Relaxed point defects in In2AlN3 (Cmc21)

Each is one defect in a periodic cell, named by the atoms that it adds and removes. Nearby atoms may have rearranged, and its site needn't be the most stable one. Unless it was free, the lattice is the bulk crystal's, which may come from another functional.

Zn in place of one In atom (Al12In23N36Zn, charge -1), loosely relaxed in r2SCAN:
72
Lattice="10.2064 0 0 0 0 10.8834 5.1032 -8.8105 5.4417" pbc="T T T"
N 5.104 -0.775 0.816
In 6.76 -3.958 2.718
In 3.456 -3.948 2.718
Al 10.211 -3.863 2.71
In 1.647 -0.981 2.663
In 8.559 -1.021 2.718
Al 5.099 -0.93 2.711
N 8.67 -4.798 3.269
N 11.753 -4.805 3.266
N 3.55 -1.858 3.27
N 6.645 -1.867 3.27
N 5.102 -5.088 3.529
N 10.221 -2.153 3.529
Al 10.188 -7.878 5.427
Zn 6.752 -7.784 5.42
Al 5.125 -4.973 5.434
In 8.536 -4.902 5.446
In 11.859 -4.864 5.442
Al 10.211 -2.005 5.431
In 3.435 -1.921 5.445
In 6.753 -1.919 5.443
In 13.724 -7.785 5.451
N 8.608 -6.99 5.946
N 11.758 -6.957 5.979
N 3.568 -4.019 5.988
N 6.648 -3.999 5.992
N 1.536 -1.073 6.024
N 8.664 -1.065 5.985
N 5.179 -6.677 6.236
N 10.196 -3.721 6.245
N 5.099 -0.773 6.247
In 8.527 -6.916 8.1
Al 5.126 -6.814 8.121
Al 10.204 -3.874 8.144
Al 5.102 -0.933 8.146
In 11.854 -6.897 8.152
In 3.457 -3.954 8.163
In 6.761 -3.962 8.163
In 1.649 -0.982 8.216
In 8.56 -1.017 8.163
N 13.772 -7.738 8.702
N 8.668 -4.825 8.708
N 11.751 -4.807 8.706
N 3.565 -1.869 8.711
N 6.648 -1.87 8.704
N 6.644 -7.739 8.753
N 10.196 -8.031 8.971
N 5.105 -5.106 8.971
N 10.2 -2.173 8.972
Al 10.199 -7.87 10.872
In 6.762 -7.794 10.904
In 13.668 -7.782 10.878
Al 5.104 -4.936 10.869
In 8.562 -4.864 10.885
In 11.862 -4.846 10.881
Al 10.217 -1.978 10.87
In 3.414 -1.871 10.888
In 6.747 -1.91 10.88
N 11.751 -6.94 11.427
N 3.562 -3.986 11.424
N 6.65 -4.004 11.425
N 8.653 -1.074 11.431
N 1.525 -0.987 11.39
N 8.667 -6.942 11.467
N 5.105 -6.639 11.709
N 10.213 -3.698 11.694
In 11.86 -6.896 13.608
Al 5.12 -6.811 13.618
In 8.524 -6.908 13.66
N 6.636 -7.733 14.225
N 13.767 -7.741 14.153
N 10.215 -8.042 14.411

Zn in place of one In atom (Al12In23N36Zn, charge +1, atomic moments summing to 1.5 μB), loosely relaxed in r2SCAN:
72
Lattice="10.2064 0 0 0 0 10.8834 5.1032 -8.8105 5.4417" pbc="T T T"
N 5.097 -0.775 0.813
In 3.451 -3.953 2.717
In 6.762 -3.948 2.712
Al 10.214 -3.861 2.711
In 1.644 -0.995 2.68
In 8.554 -1.021 2.727
Al 5.095 -0.93 2.709
N 8.669 -4.793 3.269
N 11.755 -4.807 3.268
N 3.545 -1.862 3.27
N 6.642 -1.863 3.273
N 5.108 -5.08 3.527
N 10.222 -2.15 3.532
Al 10.195 -7.89 5.411
Zn 6.763 -7.804 5.425
In 13.698 -7.795 5.449
Al 5.145 -4.964 5.424
In 8.541 -4.876 5.438
In 11.862 -4.861 5.439
Al 10.206 -2.004 5.434
In 3.443 -1.929 5.445
In 6.757 -1.917 5.443
N 8.589 -6.987 5.927
N 11.744 -6.95 5.99
N 3.575 -4.035 6
N 6.657 -3.998 5.998
N 1.541 -1.07 6.033
N 8.664 -1.062 5.99
N 5.194 -6.697 6.219
N 10.202 -3.722 6.245
N 5.096 -0.779 6.242
In 8.519 -6.911 8.114
Al 5.119 -6.823 8.129
Al 10.208 -3.875 8.144
Al 5.1 -0.934 8.14
In 11.852 -6.893 8.164
In 3.452 -3.961 8.173
In 6.761 -3.957 8.165
In 1.65 -0.999 8.216
In 8.552 -1.015 8.162
N 6.647 -7.746 8.743
N 13.77 -7.738 8.699
N 8.667 -4.825 8.701
N 11.751 -4.806 8.712
N 3.56 -1.869 8.716
N 6.645 -1.87 8.709
N 10.184 -8.024 8.962
N 5.107 -5.11 8.965
N 10.2 -2.166 8.974
Al 10.199 -7.875 10.869
In 6.765 -7.794 10.894
In 13.668 -7.786 10.878
Al 5.113 -4.939 10.87
In 8.566 -4.857 10.882
In 11.86 -4.851 10.883
Al 10.204 -1.981 10.871
In 3.427 -1.879 10.888
In 6.747 -1.915 10.879
N 11.753 -6.945 11.422
N 3.56 -3.986 11.423
N 6.654 -4.003 11.424
N 8.649 -1.068 11.439
N 1.52 -0.965 11.392
N 8.662 -6.939 11.457
N 5.115 -6.648 11.717
N 10.217 -3.695 11.694
In 8.544 -6.888 13.636
In 11.86 -6.892 13.6
Al 5.104 -6.799 13.627
N 13.767 -7.741 14.161
N 6.653 -7.723 14.25
N 10.209 -8.037 14.401

Zn in place of one In atom (Al12In23N36Zn, atomic moments summing to 0.8 μB), loosely relaxed in r2SCAN:
72
Lattice="10.2064 0 0 0 0 10.8834 5.1032 -8.8105 5.4417" pbc="T T T"
N 5.099 -0.771 0.817
In 3.454 -3.953 2.716
In 6.764 -3.954 2.712
Al 10.214 -3.862 2.711
In 1.648 -0.99 2.68
In 8.557 -1.022 2.723
Al 5.097 -0.93 2.714
N 8.671 -4.795 3.27
N 11.756 -4.805 3.267
N 3.551 -1.864 3.274
N 6.644 -1.867 3.269
N 5.108 -5.091 3.52
N 10.221 -2.153 3.53
Al 10.191 -7.877 5.426
Zn 6.774 -7.799 5.408
In 13.705 -7.794 5.443
Al 5.148 -4.967 5.417
In 8.546 -4.894 5.443
In 11.859 -4.864 5.44
Al 10.211 -2.006 5.431
In 3.444 -1.927 5.446
In 6.758 -1.916 5.441
N 8.595 -6.99 5.949
N 11.755 -6.952 5.987
N 3.578 -4.038 5.998
N 6.658 -3.998 5.993
N 1.542 -1.076 6.028
N 8.666 -1.064 5.987
N 5.185 -6.691 6.224
N 10.202 -3.721 6.246
N 5.098 -0.778 6.248
In 8.533 -6.912 8.109
Al 5.128 -6.823 8.128
Al 10.205 -3.874 8.145
Al 5.097 -0.93 8.146
In 11.851 -6.897 8.161
In 3.449 -3.954 8.171
In 6.765 -3.959 8.163
In 1.638 -0.986 8.212
In 8.554 -1.015 8.161
N 6.651 -7.742 8.749
N 13.772 -7.737 8.695
N 8.668 -4.822 8.708
N 11.75 -4.806 8.71
N 3.555 -1.862 8.717
N 6.642 -1.869 8.705
N 10.192 -8.031 8.974
N 5.105 -5.106 8.96
N 10.196 -2.17 8.972
Al 10.199 -7.873 10.874
In 6.765 -7.793 10.9
In 13.665 -7.784 10.874
Al 5.109 -4.935 10.863
In 8.564 -4.862 10.885
In 11.858 -4.85 10.883
Al 10.207 -1.98 10.868
In 3.422 -1.867 10.891
In 6.746 -1.91 10.878
N 11.75 -6.941 11.427
N 3.559 -3.979 11.42
N 6.65 -4.001 11.422
N 8.649 -1.069 11.435
N 1.514 -0.975 11.401
N 8.664 -6.941 11.469
N 5.104 -6.64 11.702
N 10.215 -3.695 11.695
In 11.856 -6.894 13.605
Al 5.109 -6.812 13.608
In 8.526 -6.898 13.656
N 6.635 -7.727 14.237
N 13.763 -7.74 14.154
N 10.209 -8.038 14.414

Mg in place of one In atom (Al12In23MgN36, charge -1), relaxed in r2SCAN:
72
Lattice="10.2064 0 0 0 0 10.8834 5.1032 -8.8105 5.4417" pbc="T T T"
N 5.113 -0.776 0.817
In 3.461 -3.951 2.722
In 6.764 -3.963 2.724
Al 10.215 -3.87 2.712
In 1.653 -0.994 2.669
In 8.565 -1.024 2.722
Al 5.107 -0.933 2.712
N 8.674 -4.802 3.272
N 11.758 -4.807 3.27
N 3.558 -1.861 3.272
N 6.651 -1.87 3.272
N 5.105 -5.093 3.532
N 10.225 -2.16 3.532
Al 10.201 -7.874 5.433
Mg 6.764 -7.788 5.435
Al 5.119 -4.971 5.44
In 8.547 -4.9 5.449
In 11.865 -4.865 5.446
Al 10.216 -2.008 5.433
In 3.441 -1.916 5.446
In 6.759 -1.922 5.446
In 13.722 -7.786 5.452
N 8.633 -6.982 5.955
N 11.77 -6.958 5.983
N 3.569 -4.009 5.988
N 6.651 -4.003 5.993
N 1.54 -1.073 6.022
N 8.669 -1.071 5.99
N 5.163 -6.668 6.242
N 10.205 -3.721 6.25
N 5.107 -0.774 6.251
In 8.544 -6.915 8.108
Al 5.122 -6.81 8.121
Al 10.212 -3.878 8.149
In 11.865 -6.902 8.156
In 3.462 -3.953 8.163
In 6.766 -3.967 8.165
In 1.654 -0.984 8.214
In 8.567 -1.023 8.168
Al 5.111 -0.934 8.151
N 6.649 -7.74 8.739
N 13.779 -7.743 8.71
N 8.674 -4.825 8.712
N 11.759 -4.812 8.709
N 3.572 -1.87 8.712
N 6.654 -1.876 8.707
N 10.206 -8.036 8.974
N 5.109 -5.106 8.975
N 10.208 -2.178 8.976
Al 10.206 -7.874 10.873
In 6.763 -7.794 10.898
In 13.671 -7.789 10.883
Al 5.108 -4.939 10.872
In 8.564 -4.869 10.889
In 11.866 -4.85 10.885
Al 10.227 -1.99 10.876
In 3.425 -1.88 10.89
In 6.756 -1.914 10.883
N 11.756 -6.943 11.43
N 3.567 -3.991 11.429
N 6.654 -4.008 11.43
N 8.663 -1.078 11.434
N 1.534 -1.012 11.398
N 8.67 -6.949 11.462
N 5.107 -6.642 11.705
N 10.212 -3.71 11.697
In 11.866 -6.898 13.609
Al 5.127 -6.816 13.614
In 8.529 -6.911 13.654
N 6.64 -7.735 14.217
N 13.773 -7.746 14.152
N 10.222 -8.042 14.415

Mg in place of one In atom (Al12In23MgN36, charge +1), relaxed in r2SCAN:
72
Lattice="10.2064 0 0 0 0 10.8834 5.1032 -8.8105 5.4417" pbc="T T T"
N 5.113 -0.776 0.815
In 6.763 -3.961 2.72
In 3.456 -3.95 2.722
Al 10.212 -3.869 2.709
In 1.648 -1.004 2.675
In 8.561 -1.021 2.722
Al 5.104 -0.933 2.71
N 8.672 -4.802 3.274
N 11.76 -4.808 3.274
N 3.556 -1.86 3.277
N 6.653 -1.871 3.275
N 5.106 -5.092 3.529
N 10.221 -2.157 3.531
Al 10.207 -7.875 5.43
Mg 6.775 -7.797 5.437
In 13.717 -7.788 5.448
Al 5.132 -4.97 5.432
In 8.558 -4.893 5.446
In 11.869 -4.869 5.446
Al 10.219 -2.01 5.43
In 3.451 -1.914 5.446
In 6.765 -1.923 5.445
N 8.634 -6.975 5.959
N 11.771 -6.957 5.99
N 3.57 -4.01 5.992
N 6.658 -4.005 5.995
N 1.544 -1.072 6.021
N 8.67 -1.069 5.996
N 5.151 -6.667 6.243
N 10.21 -3.723 6.248
N 5.11 -0.776 6.25
In 8.543 -6.909 8.114
Al 5.111 -6.812 8.124
Al 10.208 -3.877 8.146
Al 5.107 -0.934 8.147
In 11.862 -6.902 8.161
In 3.456 -3.952 8.164
In 6.765 -3.967 8.163
In 1.647 -0.989 8.206
In 8.559 -1.02 8.169
N 6.651 -7.741 8.736
N 13.774 -7.743 8.714
N 8.671 -4.822 8.712
N 11.759 -4.809 8.712
N 3.564 -1.865 8.717
N 6.653 -1.877 8.713
N 10.2 -8.033 8.972
N 5.106 -5.102 8.972
N 10.206 -2.173 8.974
Al 10.209 -7.875 10.872
In 6.767 -7.796 10.898
In 13.673 -7.79 10.884
Al 5.115 -4.94 10.869
In 8.567 -4.868 10.885
In 11.87 -4.852 10.885
Al 10.23 -1.998 10.873
In 3.435 -1.882 10.89
In 6.761 -1.919 10.884
N 11.756 -6.943 11.431
N 3.565 -3.989 11.432
N 6.656 -4.008 11.432
N 8.664 -1.073 11.435
N 1.537 -1.024 11.408
N 8.667 -6.946 11.464
N 5.109 -6.644 11.702
N 10.212 -3.716 11.695
In 11.861 -6.898 13.604
Al 5.12 -6.816 13.608
In 8.527 -6.906 13.653
N 6.642 -7.737 14.216
N 13.77 -7.743 14.155
N 10.217 -8.039 14.414

Pd in place of one Al atom (Al11In24N36Pd, charge -1, atomic moments summing to 1.6 μB), loosely relaxed in r2SCAN:
72
Lattice="10.2064 0 0 0 0 10.8834 5.1032 -8.8105 5.4417" pbc="T T T"
N 5.103 -0.772 0.818
In 3.442 -3.947 2.716
In 6.775 -3.948 2.707
Al 10.207 -3.874 2.715
In 1.651 -1.028 2.721
In 8.543 -1.029 2.744
Al 5.093 -0.932 2.715
N 8.672 -4.814 3.271
N 11.749 -4.795 3.293
N 3.561 -1.875 3.274
N 6.625 -1.883 3.269
N 5.111 -5.057 3.471
N 10.2 -2.175 3.539
Al 5.143 -4.877 5.349
Al 10.233 -7.876 5.439
In 6.851 -7.825 5.397
In 13.719 -7.77 5.433
In 8.555 -4.848 5.445
Al 10.208 -2.007 5.437
In 3.452 -1.904 5.441
In 6.771 -1.88 5.438
In 11.879 -4.852 5.46
N 5.252 -6.608 5.932
N 11.786 -6.952 5.992
N 8.715 -6.925 5.994
N 3.586 -3.996 5.975
N 6.663 -3.961 5.973
N 1.541 -1.069 5.98
N 8.677 -1.102 6.057
N 10.222 -3.715 6.255
N 5.103 -0.76 6.26
Pd 4.851 -6.91 7.962
Al 10.211 -3.869 8.149
In 1.655 -1.03 8.142
In 8.538 -6.887 8.161
In 11.835 -6.905 8.185
In 3.466 -3.974 8.155
In 6.738 -3.969 8.151
In 8.559 -1.045 8.206
Al 5.107 -0.932 8.155
N 6.696 -7.788 8.718
N 8.666 -4.792 8.7
N 11.747 -4.805 8.709
N 3.562 -1.867 8.699
N 6.643 -1.863 8.727
N 10.175 -8.041 8.985
N 13.527 -7.889 8.973
N 5.104 -5.006 9.027
N 10.224 -2.172 8.99
Al 10.191 -7.864 10.878
In 6.717 -7.777 10.859
Al 5.1 -4.936 10.899
In 11.856 -4.859 10.882
In 8.55 -4.849 10.869
Al 10.22 -2.004 10.881
In 3.466 -1.932 10.868
In 6.76 -1.909 10.892
In 13.623 -7.799 11.047
N 8.642 -6.934 11.417
N 3.547 -4.004 11.441
N 6.653 -3.993 11.435
N 1.564 -1.086 11.429
N 8.677 -1.061 11.441
N 11.696 -6.915 11.499
N 5.105 -6.634 11.722
N 10.204 -3.709 11.702
In 8.566 -6.894 13.578
Al 5.126 -6.796 13.612
In 11.846 -6.88 13.651
N 6.673 -7.759 14.11
N 13.771 -7.744 14.126
N 10.201 -8.042 14.43

Pd in place of one Al atom (Al11In24N36Pd, charge +1, atomic moments summing to 1.7 μB), loosely relaxed in r2SCAN:
72
Lattice="10.2064 0 0 0 0 10.8834 5.1032 -8.8105 5.4417" pbc="T T T"
N 5.105 -0.769 0.813
In 3.448 -3.966 2.73
In 6.768 -3.954 2.714
Al 10.201 -3.886 2.709
In 1.665 -1.111 2.697
In 8.557 -1.068 2.727
Al 5.106 -0.937 2.703
N 8.662 -4.815 3.268
N 11.747 -4.804 3.279
N 3.578 -1.882 3.276
N 6.644 -1.872 3.272
N 5.113 -5.089 3.516
N 10.203 -2.183 3.537
Al 10.225 -7.877 5.433
In 6.837 -7.839 5.395
In 13.663 -7.804 5.404
Al 5.121 -4.875 5.392
In 11.855 -4.851 5.443
In 8.55 -4.848 5.437
Al 10.204 -2.01 5.433
In 3.453 -1.906 5.443
In 6.754 -1.895 5.443
N 8.69 -6.933 5.993
N 11.78 -6.947 6.002
N 3.562 -4.002 5.98
N 6.653 -3.978 5.987
N 1.538 -1.078 5.986
N 8.667 -1.079 6.01
N 5.192 -6.635 6.086
N 10.205 -3.715 6.255
N 5.101 -0.765 6.257
In 8.574 -6.882 8.149
Pd 5.056 -6.842 8.106
In 3.399 -3.906 8.137
In 6.758 -3.924 8.149
Al 10.191 -3.872 8.148
In 11.83 -6.874 8.171
In 1.639 -1.026 8.155
In 8.555 -1.038 8.176
Al 5.103 -0.921 8.153
N 6.705 -7.849 8.72
N 8.644 -4.808 8.707
N 11.734 -4.803 8.716
N 6.642 -1.852 8.726
N 3.554 -1.844 8.711
N 13.686 -7.81 8.851
N 10.204 -8.04 8.975
N 5.056 -4.961 9.005
N 10.203 -2.171 8.979
Al 10.198 -7.874 10.874
In 6.743 -7.801 10.916
Al 5.088 -4.924 10.914
In 8.546 -4.849 10.879
In 11.849 -4.846 10.889
Al 10.21 -2.009 10.87
In 3.47 -1.929 10.877
In 6.757 -1.908 10.892
In 13.637 -7.792 11.015
N 8.651 -6.94 11.411
N 6.643 -3.995 11.43
N 1.554 -1.088 11.422
N 8.676 -1.057 11.444
N 11.724 -6.929 11.452
N 3.544 -4.003 11.451
N 5.11 -6.638 11.7
N 10.195 -3.71 11.699
In 8.566 -6.892 13.586
In 11.846 -6.882 13.621
Al 5.121 -6.8 13.599
N 6.66 -7.749 14.125
N 13.773 -7.741 14.125
N 10.207 -8.029 14.423

Pd in place of one Al atom (Al11In24N36Pd, charge +3), relaxed in r2SCAN:
72
Lattice="10.2064 0 0 0 0 10.8834 5.1032 -8.8105 5.4417" pbc="T T T"
N 5.101 -0.769 0.808
In 3.446 -3.967 2.725
In 6.764 -3.965 2.727
Al 10.208 -3.88 2.703
In 1.664 -1.111 2.698
In 8.548 -1.11 2.698
Al 5.106 -0.933 2.692
N 8.665 -4.803 3.266
N 11.752 -4.804 3.264
N 3.57 -1.87 3.271
N 6.638 -1.871 3.271
N 5.104 -5.106 3.543
N 10.208 -2.164 3.531
Al 10.202 -7.881 5.424
In 6.825 -7.841 5.388
In 13.581 -7.845 5.388
Al 5.102 -4.866 5.417
In 8.559 -4.842 5.43
In 11.848 -4.843 5.428
Al 10.206 -2.005 5.428
In 3.458 -1.908 5.442
In 6.746 -1.905 5.442
N 8.662 -6.932 5.996
N 11.746 -6.935 5.993
N 3.551 -4.004 5.997
N 6.65 -4 5.997
N 1.545 -1.075 5.984
N 8.662 -1.07 5.98
N 5.096 -6.675 6.191
N 10.205 -3.708 6.253
N 5.102 -0.77 6.253
In 8.621 -6.851 8.143
In 11.799 -6.85 8.14
In 3.39 -3.902 8.137
In 6.815 -3.9 8.137
Al 10.206 -3.861 8.145
Al 5.104 -0.924 8.146
Pd 5.114 -6.822 8.15
In 1.648 -1.035 8.162
In 8.562 -1.036 8.161
N 6.683 -7.764 8.744
N 13.743 -7.752 8.737
N 8.664 -4.801 8.721
N 11.748 -4.802 8.72
N 3.566 -1.862 8.722
N 6.644 -1.857 8.723
N 10.211 -8.041 8.972
N 5.099 -5.056 8.991
N 10.207 -2.163 8.973
Al 10.207 -7.881 10.874
In 8.562 -4.842 10.892
In 11.848 -4.843 10.892
Al 10.205 -2.007 10.865
In 3.463 -1.921 10.887
In 6.738 -1.921 10.888
In 6.773 -7.8 10.997
In 13.639 -7.796 10.996
Al 5.103 -4.945 10.957
N 8.669 -6.932 11.418
N 11.744 -6.933 11.425
N 3.559 -4.005 11.428
N 6.645 -4.009 11.429
N 1.542 -1.071 11.436
N 8.659 -1.074 11.436
N 5.104 -6.659 11.706
N 10.206 -3.702 11.698
In 8.575 -6.881 13.599
In 11.841 -6.883 13.605
Al 5.104 -6.81 13.61
N 6.656 -7.746 14.133
N 13.761 -7.747 14.133
N 10.204 -8.033 14.416

Pd in place of one Al atom (Al11In24N36Pd, charge -3), relaxed in r2SCAN:
72
Lattice="10.2064 0 0 0 0 10.8834 5.1032 -8.8105 5.4417" pbc="T T T"
N 5.115 -0.776 0.798
In 3.414 -3.923 2.71
In 6.757 -3.939 2.712
Al 10.202 -3.87 2.709
In 1.6 -0.964 2.666
In 8.554 -0.998 2.711
Al 5.095 -0.915 2.704
N 3.548 -1.861 3.23
N 8.659 -4.784 3.285
N 11.731 -4.819 3.27
N 6.627 -1.874 3.253
N 5.082 -5.036 3.469
N 10.203 -2.18 3.537
Al 5.052 -4.856 5.348
Al 10.217 -7.88 5.41
In 13.603 -7.828 5.436
In 11.855 -4.856 5.445
Al 10.196 -2 5.433
In 6.747 -1.876 5.416
In 3.397 -1.836 5.397
In 6.702 -7.766 5.512
In 8.527 -4.844 5.453
N 8.698 -6.931 5.914
N 4.938 -6.557 5.914
N 6.616 -3.963 5.942
N 3.525 -3.914 5.941
N 11.719 -6.935 5.979
N 8.66 -1.06 5.978
N 1.502 -1.101 6.092
N 10.19 -3.711 6.248
N 5.09 -0.748 6.235
Pd 5.664 -7.081 7.809
In 8.501 -6.891 8.119
In 3.485 -3.986 8.125
In 6.72 -4.045 8.131
Al 10.203 -3.87 8.139
In 8.543 -1.027 8.132
Al 5.109 -0.942 8.127
In 11.877 -6.907 8.16
In 1.652 -1.034 8.242
N 13.699 -7.789 8.699
N 8.679 -4.796 8.709
N 11.748 -4.791 8.682
N 3.574 -1.859 8.695
N 6.65 -1.887 8.665
N 10.2 -8.019 8.962
N 10.177 -2.176 8.969
N 7.002 -7.968 9.113
N 5.081 -4.943 9.05
In 13.693 -7.762 10.8
In 6.74 -1.952 10.834
Al 10.198 -7.849 10.856
Al 5.089 -4.919 10.884
In 8.544 -4.881 10.874
In 11.855 -4.846 10.853
Al 10.188 -2.031 10.857
In 3.468 -1.931 10.86
In 6.755 -7.777 11.127
N 11.753 -6.928 11.409
N 1.552 -1.135 11.351
N 8.637 -1.114 11.409
N 8.712 -6.912 11.544
N 3.533 -3.999 11.452
N 6.655 -4.014 11.451
N 10.191 -3.726 11.694
N 5.058 -6.607 11.752
In 11.865 -6.896 13.563
Al 5.074 -6.785 13.64
In 8.575 -6.886 13.695
N 13.744 -7.763 14.126
N 6.641 -7.73 14.157
N 10.243 -8.059 14.407

Pd in place of one Al atom (Al11In24N36Pd, charge -2, atomic moments summing to 0.8 μB), relaxed in r2SCAN:
72
Lattice="10.2064 0 0 0 0 10.8834 5.1032 -8.8105 5.4417" pbc="T T T"
N 5.095 -0.779 0.811
In 3.44 -3.945 2.719
In 6.789 -3.934 2.704
Al 10.208 -3.876 2.72
In 1.666 -1.025 2.719
In 8.578 -1.003 2.735
Al 5.111 -0.925 2.714
N 8.675 -4.821 3.276
N 11.749 -4.8 3.296
N 3.587 -1.883 3.266
N 6.651 -1.872 3.26
N 5.121 -5.044 3.459
N 10.21 -2.182 3.544
Al 5.135 -4.855 5.336
Al 10.207 -7.884 5.427
In 6.839 -7.838 5.435
Al 10.206 -2.006 5.441
In 3.446 -1.883 5.429
In 6.776 -1.866 5.431
In 13.707 -7.757 5.464
In 8.551 -4.855 5.452
In 11.868 -4.853 5.464
N 5.264 -6.571 5.895
N 3.573 -3.973 5.944
N 11.745 -6.951 5.956
N 8.705 -6.929 5.995
N 6.661 -3.946 5.961
N 1.532 -1.066 5.988
N 8.68 -1.099 6.069
N 10.213 -3.714 6.261
N 5.103 -0.754 6.255
Pd 4.633 -6.883 7.821
In 3.462 -4.025 8.129
In 6.722 -3.994 8.143
In 1.654 -1.03 8.145
Al 5.101 -0.946 8.147
In 8.533 -6.913 8.172
In 11.878 -6.891 8.155
Al 10.2 -3.871 8.155
In 8.551 -1.036 8.219
N 6.711 -7.816 8.697
N 8.658 -4.8 8.694
N 11.729 -4.8 8.722
N 3.555 -1.887 8.678
N 6.641 -1.872 8.717
N 10.209 -8.033 8.978
N 13.507 -7.905 9.022
N 5.097 -4.969 9.048
N 10.215 -2.172 8.991
In 6.71 -7.775 10.806
In 3.465 -1.951 10.847
Al 10.195 -7.858 10.87
Al 5.097 -4.931 10.894
In 8.545 -4.854 10.862
In 11.849 -4.864 10.887
Al 10.213 -2.014 10.882
In 6.756 -1.914 10.883
In 13.639 -7.785 11.076
N 8.641 -6.936 11.419
N 6.655 -3.995 11.439
N 1.565 -1.112 11.42
N 8.669 -1.073 11.428
N 11.695 -6.917 11.515
N 3.538 -4.014 11.453
N 5.125 -6.626 11.737
N 10.196 -3.717 11.707
In 8.554 -6.902 13.575
Al 5.135 -6.794 13.625
In 11.838 -6.89 13.667
N 6.671 -7.764 14.134
N 13.773 -7.734 14.145
N 10.186 -8.057 14.42

Pd in place of one Al atom (Al11In24N36Pd, atomic moments summing to 2.5 μB), relaxed in r2SCAN:
72
Lattice="10.2064 0 0 0 0 10.8834 5.1032 -8.8105 5.4417" pbc="T T T"
N 5.102 -0.771 0.814
In 3.444 -3.96 2.73
In 6.768 -3.96 2.731
Al 10.209 -3.879 2.71
In 1.665 -1.065 2.715
In 8.545 -1.066 2.714
Al 5.105 -0.939 2.71
N 8.671 -4.809 3.279
N 11.747 -4.809 3.278
N 3.575 -1.885 3.276
N 6.634 -1.886 3.276
N 5.105 -5.09 3.504
N 10.208 -2.177 3.534
Al 10.205 -7.878 5.427
In 6.781 -7.816 5.411
In 13.628 -7.818 5.409
Al 5.102 -4.91 5.387
In 8.554 -4.853 5.445
In 11.859 -4.853 5.445
Al 10.205 -2.007 5.43
In 3.45 -1.906 5.441
In 6.752 -1.904 5.44
N 8.666 -6.941 5.987
N 11.744 -6.941 5.986
N 5.101 -6.664 6.041
N 3.562 -3.999 5.984
N 6.643 -3.998 5.981
N 1.538 -1.081 5.999
N 8.665 -1.082 6
N 10.207 -3.713 6.256
N 5.102 -0.766 6.257
Pd 5.096 -6.794 8.132
In 6.777 -3.927 8.147
In 8.587 -6.886 8.156
In 11.828 -6.887 8.155
In 3.435 -3.927 8.151
Al 10.209 -3.867 8.151
In 1.65 -1.023 8.163
In 8.562 -1.027 8.164
Al 5.104 -0.924 8.152
N 8.669 -4.801 8.712
N 11.749 -4.802 8.71
N 3.558 -1.846 8.715
N 6.651 -1.846 8.715
N 6.792 -7.837 8.78
N 13.622 -7.838 8.783
N 10.207 -8.048 8.98
N 5.107 -4.907 9.047
N 10.209 -2.166 8.978
Al 10.205 -7.872 10.872
In 6.761 -7.794 10.929
In 13.646 -7.796 10.932
Al 5.103 -4.912 10.924
In 8.551 -4.851 10.885
In 11.858 -4.852 10.884
Al 10.206 -2.009 10.872
In 3.455 -1.921 10.883
In 6.746 -1.922 10.883
N 8.672 -6.932 11.439
N 11.737 -6.933 11.443
N 1.543 -1.079 11.43
N 8.659 -1.081 11.429
N 3.546 -3.996 11.456
N 6.657 -3.997 11.458
N 5.101 -6.639 11.695
N 10.206 -3.712 11.699
In 8.565 -6.889 13.603
In 11.851 -6.888 13.606
Al 5.104 -6.804 13.593
N 6.654 -7.743 14.123
N 13.762 -7.746 14.122
N 10.207 -8.033 14.42

Pd in place of one Al atom (Al11In24N36Pd, charge +2, atomic moments summing to 0.8 μB), relaxed in r2SCAN:
72
Lattice="10.2064 0 0 0 0 10.8834 5.1032 -8.8105 5.4417" pbc="T T T"
N 5.102 -0.769 0.811
In 3.443 -3.959 2.718
In 6.767 -3.957 2.71
Al 10.206 -3.88 2.705
In 1.649 -1.094 2.7
In 8.545 -1.088 2.717
Al 5.099 -0.93 2.697
N 8.664 -4.806 3.263
N 11.751 -4.801 3.271
N 3.559 -1.863 3.268
N 6.633 -1.871 3.27
N 5.106 -5.085 3.513
N 10.202 -2.171 3.536
Al 10.215 -7.878 5.431
In 6.831 -7.828 5.388
In 13.633 -7.815 5.397
Al 5.118 -4.866 5.386
In 8.559 -4.843 5.43
In 11.858 -4.85 5.436
Al 10.205 -2.009 5.434
In 3.454 -1.907 5.44
In 6.75 -1.899 5.443
N 8.679 -6.93 5.996
N 11.767 -6.944 6
N 3.563 -4.002 5.984
N 6.656 -3.987 5.986
N 1.541 -1.078 5.988
N 8.664 -1.084 6.007
N 5.158 -6.63 6.113
N 10.211 -3.714 6.253
N 5.099 -0.768 6.255
In 8.591 -6.864 8.147
Pd 5.069 -6.834 8.13
In 3.4 -3.915 8.131
In 6.795 -3.916 8.135
Al 10.206 -3.869 8.145
Al 5.105 -0.926 8.149
In 11.817 -6.873 8.16
In 1.648 -1.035 8.161
In 8.559 -1.041 8.176
N 8.66 -4.803 8.713
N 11.748 -4.81 8.716
N 3.565 -1.867 8.717
N 6.641 -1.863 8.724
N 6.672 -7.777 8.752
N 13.705 -7.797 8.836
N 10.199 -8.039 8.976
N 5.094 -5.053 8.984
N 10.21 -2.171 8.979
Al 10.2 -7.877 10.877
Al 5.099 -4.949 10.936
In 8.558 -4.846 10.884
In 11.85 -4.847 10.889
Al 10.208 -2.005 10.869
In 3.463 -1.92 10.883
In 6.747 -1.913 10.89
In 6.755 -7.801 10.968
In 13.632 -7.805 11.022
N 8.658 -6.935 11.417
N 11.729 -6.931 11.445
N 3.557 -4.004 11.424
N 6.643 -4.004 11.417
N 1.547 -1.069 11.431
N 8.667 -1.061 11.443
N 5.103 -6.654 11.708
N 10.204 -3.704 11.698
In 8.573 -6.886 13.593
In 11.842 -6.882 13.617
Al 5.112 -6.802 13.607
N 6.66 -7.749 14.126
N 13.767 -7.745 14.129
N 10.205 -8.035 14.422
